Relaxed structures from a DFT study of the etch step (*Si)3Si• + CH3Cl(g) → (*Si)3SiCl + CH3(g) (the dangling bond taking Cl from CH3Cl) on Si(111), with one F on each top Si atom

They can include metastable forms and reference structures, such as a clean host or a free molecule. Learned potentials proposed many of the starting structures, and made any amorphous part.

A slab (CClF8H12Si54), relaxed in r2SCAN+rVV10 with the first 27 atoms held:
76
Lattice="11.531 0 0 -5.7655 9.9861 0 0 0 27.5" pbc="T T F"
H 1.922 1.11 6
H 5.765 1.11 6
H 9.609 1.11 6
H 0 4.438 6
H 3.844 4.438 6
H 7.687 4.438 6
H -1.922 7.767 6
H 1.922 7.767 6
H 5.766 7.767 6
Si 1.922 1.11 7.495
Si 5.765 1.11 7.495
Si 9.609 1.11 7.495
Si 0 4.438 7.495
Si 3.844 4.438 7.495
Si 7.687 4.438 7.495
Si -1.922 7.767 7.495
Si 1.922 7.767 7.495
Si 5.766 7.767 7.495
Si 0 0 8.28
Si 3.844 0 8.28
Si 7.687 0 8.28
Si -1.922 3.329 8.28
Si 1.922 3.329 8.28
Si 5.766 3.329 8.28
Si -3.844 6.657 8.28
Si 0 6.657 8.28
Si 3.844 6.657 8.28
Si -1.916 3.33 10.628
Si 1.922 3.32 10.627
Si 5.769 3.328 10.628
Si -3.836 6.668 10.63
Si -0.011 6.659 10.62
Si 3.849 6.663 10.625
Si -5.762 9.985 10.629
Si -1.927 9.976 10.63
Si 1.924 9.981 10.626
Si 0.009 2.211 11.401
Si 3.858 2.215 11.391
Si 7.698 2.213 11.384
Si -1.918 5.541 11.405
Si 1.925 5.545 11.354
Si 5.776 5.542 11.384
Si -3.838 8.875 11.409
Si 0.007 8.871 11.393
Si 3.854 8.874 11.398
Si 7.715 2.203 13.732
Si 1.889 5.562 13.696
Si 5.814 5.563 13.74
Si 0.011 8.854 13.745
Si 0.016 2.205 13.757
Si 3.865 2.166 13.751
Si -1.909 5.542 13.763
Si -3.829 8.869 13.769
Si 3.861 8.871 13.752
Si 3.851 4.434 14.232
Si 1.936 1.097 14.518
Si 5.815 1.079 14.485
Si 9.63 1.097 14.511
Si 0.015 4.418 14.504
Si 7.712 4.41 14.492
Si -1.906 7.757 14.518
Si 1.946 7.758 14.496
Si 5.781 7.767 14.516
F 1.989 1.144 16.132
F 5.828 1.076 16.105
F 9.613 1.105 16.121
F 0.07 4.435 16.115
F 7.66 4.391 16.113
F 1.96 7.698 16.107
F 5.766 7.723 16.128
F -1.895 7.764 16.128
Cl 3.544 4.659 16.603
H 5.681 3.742 17.104
H 4.347 2.53 17.269
C 4.68 3.541 17.474
H 4.573 3.807 18.521

A slab (CClF8H12Si54), relaxed in r2SCAN+rVV10 with the first 27 atoms held:
76
Lattice="11.531 0 0 -5.7655 9.9861 0 0 0 27.5" pbc="T T F"
H 1.922 1.11 6
H 5.765 1.11 6
H 9.609 1.11 6
H 0 4.438 6
H 3.844 4.438 6
H 7.687 4.438 6
H -1.922 7.767 6
H 1.922 7.767 6
H 5.766 7.767 6
Si 1.922 1.11 7.495
Si 5.765 1.11 7.495
Si 9.609 1.11 7.495
Si 0 4.438 7.495
Si 3.844 4.438 7.495
Si 7.687 4.438 7.495
Si -1.922 7.767 7.495
Si 1.922 7.767 7.495
Si 5.766 7.767 7.495
Si 0 0 8.28
Si 3.844 0 8.28
Si 7.687 0 8.28
Si -1.922 3.329 8.28
Si 1.922 3.329 8.28
Si 5.766 3.329 8.28
Si -3.844 6.657 8.28
Si 0 6.657 8.28
Si 3.844 6.657 8.28
Si -1.921 3.33 10.628
Si 1.922 3.324 10.628
Si 5.764 3.326 10.629
Si -3.826 6.666 10.622
Si 0.001 6.66 10.626
Si 3.849 6.661 10.626
Si -1.927 9.974 10.629
Si 1.922 9.984 10.629
Si 5.766 9.982 10.626
Si 0.005 2.211 11.389
Si 3.85 2.213 11.394
Si 7.692 2.215 11.399
Si -1.91 5.543 11.407
Si 1.932 5.544 11.382
Si 5.783 5.546 11.365
Si -3.839 8.87 11.395
Si 0.007 8.876 11.409
Si 3.851 8.874 11.4
Si 0.007 2.204 13.739
Si 1.908 5.563 13.737
Si 5.83 5.567 13.706
Si -3.827 8.857 13.747
Si 3.852 2.17 13.751
Si 7.704 2.208 13.753
Si -1.902 5.541 13.766
Si 0.015 8.87 13.769
Si 3.861 8.871 13.754
Si 3.88 4.435 14.227
Si 1.918 1.08 14.492
Si 5.792 1.101 14.515
Si 9.626 1.099 14.513
Si 0.022 4.414 14.499
Si 7.715 4.419 14.505
Si -1.904 7.759 14.519
Si 1.947 7.766 14.517
Si 5.785 7.763 14.501
F 1.91 1.074 16.111
F 9.637 1.107 16.123
F 5.748 1.151 16.13
F 0.084 4.392 16.118
F 7.666 4.429 16.116
F 1.966 7.726 16.128
F 5.773 7.704 16.112
F -1.913 7.767 16.129
Cl 4.212 4.63 16.6
H 2.107 3.646 17.106
H 3.482 2.489 17.309
C 3.111 3.491 17.489
H 3.199 3.785 18.529

A slab (CClF8H12Si54, net moment 1 μB), relaxed in r2SCAN+rVV10 with the first 27 atoms held:
76
Lattice="11.531 0 0 -5.7655 9.9861 0 0 0 27.5" pbc="T T F"
H 1.922 1.11 6
H 5.765 1.11 6
H 9.609 1.11 6
H 0 4.438 6
H 3.844 4.438 6
H 7.687 4.438 6
H -1.922 7.767 6
H 1.922 7.767 6
H 5.766 7.767 6
Si 1.922 1.11 7.495
Si 5.765 1.11 7.495
Si 9.609 1.11 7.495
Si 0 4.438 7.495
Si 3.844 4.438 7.495
Si 7.687 4.438 7.495
Si -1.922 7.767 7.495
Si 1.922 7.767 7.495
Si 5.766 7.767 7.495
Si 0 0 8.28
Si 3.844 0 8.28
Si 7.687 0 8.28
Si -1.922 3.329 8.28
Si 1.922 3.329 8.28
Si 5.766 3.329 8.28
Si -3.844 6.657 8.28
Si 0 6.657 8.28
Si 3.844 6.657 8.28
Si 0 0 10.628
Si 7.688 0 10.628
Si -1.921 3.328 10.629
Si 1.925 3.332 10.634
Si 5.763 3.333 10.634
Si 0.001 6.655 10.625
Si 3.844 6.65 10.634
Si 7.687 6.655 10.625
Si -1.922 9.985 10.619
Si 0.003 2.22 11.414
Si 3.845 2.21 11.414
Si 7.687 2.22 11.413
Si -1.921 5.548 11.411
Si 1.917 5.552 11.429
Si 5.772 5.552 11.43
Si -3.84 8.875 11.402
Si -0.002 8.875 11.4
Si 3.844 8.872 11.408
Si 0.002 2.218 13.771
Si 3.845 2.221 13.769
Si 7.688 2.217 13.771
Si -1.921 5.544 13.767
Si 1.931 5.542 13.791
Si 5.758 5.542 13.793
Si -3.841 8.875 13.754
Si -0.002 8.875 13.752
Si 3.844 8.873 13.763
Si 1.925 1.106 14.522
Si 5.765 1.105 14.521
Si 9.611 1.104 14.522
Si 0.002 4.437 14.534
Si 3.844 4.427 14.494
Si 7.688 4.436 14.533
Si -1.92 7.765 14.516
Si 1.917 7.771 14.522
Si 5.77 7.771 14.524
F 1.921 1.096 16.127
F 5.771 1.091 16.127
F 9.612 1.085 16.129
F -0.012 4.43 16.139
F 7.706 4.427 16.138
F -1.917 7.773 16.122
F 1.89 7.836 16.129
F 5.795 7.84 16.131
Cl 3.828 5.542 17.446
H 4.09 7.844 17.922
C 3.675 7.009 18.475
H 2.621 7.158 18.678
H 4.236 6.823 19.385

A slab (CClF8H12Si54, net moment 1 μB), relaxed in r2SCAN+rVV10 with the first 27 atoms held:
76
Lattice="11.531 0 0 -5.7655 9.9861 0 0 0 27.5" pbc="T T F"
H 1.922 1.11 6
H 5.765 1.11 6
H 9.609 1.11 6
H 0 4.438 6
H 3.844 4.438 6
H 7.687 4.438 6
H -1.922 7.767 6
H 1.922 7.767 6
H 5.766 7.767 6
Si 1.922 1.11 7.495
Si 5.765 1.11 7.495
Si 9.609 1.11 7.495
Si 0 4.438 7.495
Si 3.844 4.438 7.495
Si 7.687 4.438 7.495
Si -1.922 7.767 7.495
Si 1.922 7.767 7.495
Si 5.766 7.767 7.495
Si 0 0 8.28
Si 3.844 0 8.28
Si 7.687 0 8.28
Si -1.922 3.329 8.28
Si 1.922 3.329 8.28
Si 5.766 3.329 8.28
Si -3.844 6.657 8.28
Si 0 6.657 8.28
Si 3.844 6.657 8.28
Si 0 -0.001 10.629
Si 7.689 0 10.63
Si -1.922 3.329 10.63
Si 1.924 3.332 10.629
Si 5.765 3.33 10.63
Si -3.841 6.658 10.627
Si -0.001 6.659 10.626
Si 3.846 6.655 10.631
Si -1.922 9.983 10.624
Si 0.002 2.219 11.409
Si 3.845 2.212 11.406
Si 7.687 2.219 11.415
Si -1.92 5.549 11.414
Si 1.918 5.553 11.413
Si 5.772 5.55 11.418
Si -3.842 8.876 11.413
Si 0 8.877 11.412
Si 3.845 8.875 11.416
Si -0.001 2.218 13.764
Si 3.843 2.236 13.759
Si 7.687 2.22 13.774
Si -1.92 5.548 13.772
Si 1.936 5.544 13.767
Si 5.758 5.541 13.773
Si -3.844 8.876 13.771
Si 0.002 8.879 13.769
Si 3.844 8.874 13.774
Si 1.928 1.116 14.516
Si 5.756 1.117 14.522
Si 9.61 1.109 14.527
Si 0.011 4.438 14.518
Si 3.846 4.439 14.496
Si 7.686 4.439 14.53
Si -1.919 7.768 14.525
Si 1.922 7.762 14.528
Si 5.766 7.76 14.529
F 1.937 1.135 16.127
F 5.73 1.133 16.131
F 9.618 1.113 16.133
F 0.035 4.428 16.129
F 7.695 4.438 16.136
F -1.917 7.771 16.132
F 1.914 7.76 16.134
F 5.77 7.757 16.136
H 2.196 3.949 17.526
Cl 4.289 5.059 17.478
H 3.573 2.802 17.601
C 3.168 3.743 17.963
H 3.114 3.751 19.046
